Relaxed surfaces of Sc12Ni6Ge (Im-3)

Miller indices refer to the conventional cell with roughly a = 8.9 Å. A slab's termination, or an adsorbate's site, needn't be the most stable one. Unless it was free, the lattice is the bulk crystal's, which may come from another functional.

A (411) slab (5 Ge, 30 Ni and 60 Sc atoms, net moment 5.2 μB), relaxed in r2SCAN with the first 45 atoms held:
95
Lattice="12.6465 0 0 -6.3232 13.4136 0 0 0 27.5424" pbc="T T F"
Ni 9.485 0.395 11.601
Sc 4.445 1.768 11.567
Sc 1.184 2.47 11.665
Sc 5.139 4.982 11.661
Ni -3.162 7.057 11.726
Ge 6.323 10.433 11.663
Sc 1.878 5.684 11.76
Sc 3.261 11.088 11.895
Ni 0.837 11.222 11.943
Ni -2.324 12.624 12.438
Sc -1.184 4.702 12.455
Sc 4.445 8.104 12.616
Sc 5.629 13.32 12.684
Sc 7.018 0.094 12.751
Sc 8.202 5.31 12.819
Ni 2.324 0.789 12.996
Sc 1.184 8.712 12.98
Ni -0.837 2.191 13.492
Sc 9.385 2.326 13.54
Ni 3.162 6.356 13.709
Sc -1.878 7.73 13.675
Ge 6.323 2.981 13.771
Sc 7.507 8.431 13.773
Sc -1.184 10.944 13.769
Ni 3.162 13.019 13.834
Sc -4.445 11.646 13.868
Sc 3.261 3.636 14.003
Ni 0.837 3.77 14.05
Ni -2.324 5.172 14.546
Sc 5.139 10.663 14.562
Sc 4.445 0.652 14.723
Sc 5.629 5.868 14.792
Sc 0.695 6.056 14.858
Sc 1.878 11.271 14.927
Sc 1.184 1.26 15.088
Ni 8.648 6.751 15.104
Ni 5.486 8.153 15.6
Sc 3.062 8.288 15.647
Sc 10.768 0.278 15.782
Ni -3.162 12.318 15.816
Sc 7.507 0.979 15.881
Sc -1.184 3.492 15.877
Ni 3.162 5.567 15.941
Ge 0 8.942 15.879
Sc 8.202 4.194 15.976
Sc 7.409 3.958 7.75
Ni 3.136 8.269 8.131
Sc 5.022 6.069 8.306
Sc 5.721 1.32 8.598
Sc 1.754 6.511 8.831
Ni 8.561 2.181 8.851
Sc 2.979 3.591 9.302
Ni 5.427 3.596 9.293
Sc 1.158 9.92 9.503
Ni 3.363 0.921 9.673
Sc 4.503 9.349 9.686
Sc 1.962 13.115 9.692
Ge -0.021 4.555 9.827
Sc 9.659 5.081 9.866
Ni 7.167 5.24 9.881
Ni 4.09 6.813 10.264
Sc 10.806 2.154 10.436
Sc -1.151 12.178 10.386
Sc -0.721 7.343 10.709
Sc 7.042 7.501 10.701
Ni 2.248 8.297 10.76
Sc -4.508 12.753 10.843
Sc 7.541 2.759 10.87
Ni -0.809 9.624 11.53
Sc -3.236 9.713 11.517
Sc -3.087 9.662 16.026
Ni 7.132 9.751 16.013
Sc 5.106 3.203 16.672
Sc -1.815 6.623 16.7
Ni 4.076 11.078 16.783
Sc -0.719 11.875 16.842
Sc -5.602 12.032 16.833
Sc 1.84 3.808 17.106
Sc 7.474 7.197 17.156
Ni 2.234 12.562 17.279
Ni 5.479 0.722 17.661
Sc 2.987 0.88 17.677
Ge 0.021 1.406 17.715
Ni 9.284 5.041 17.869
Sc 4.361 6.26 17.85
Sc 1.82 10.026 17.856
Sc 5.165 9.456 18.039
Ni 7.22 2.366 18.25
Sc 9.668 2.37 18.241
Ni 4.086 3.781 18.692
Sc 4.569 12.864 18.712
Sc 6.926 4.641 18.944
Sc 1.301 13.307 19.237
Ni 3.187 11.106 19.411
Sc 5.238 2.003 19.792
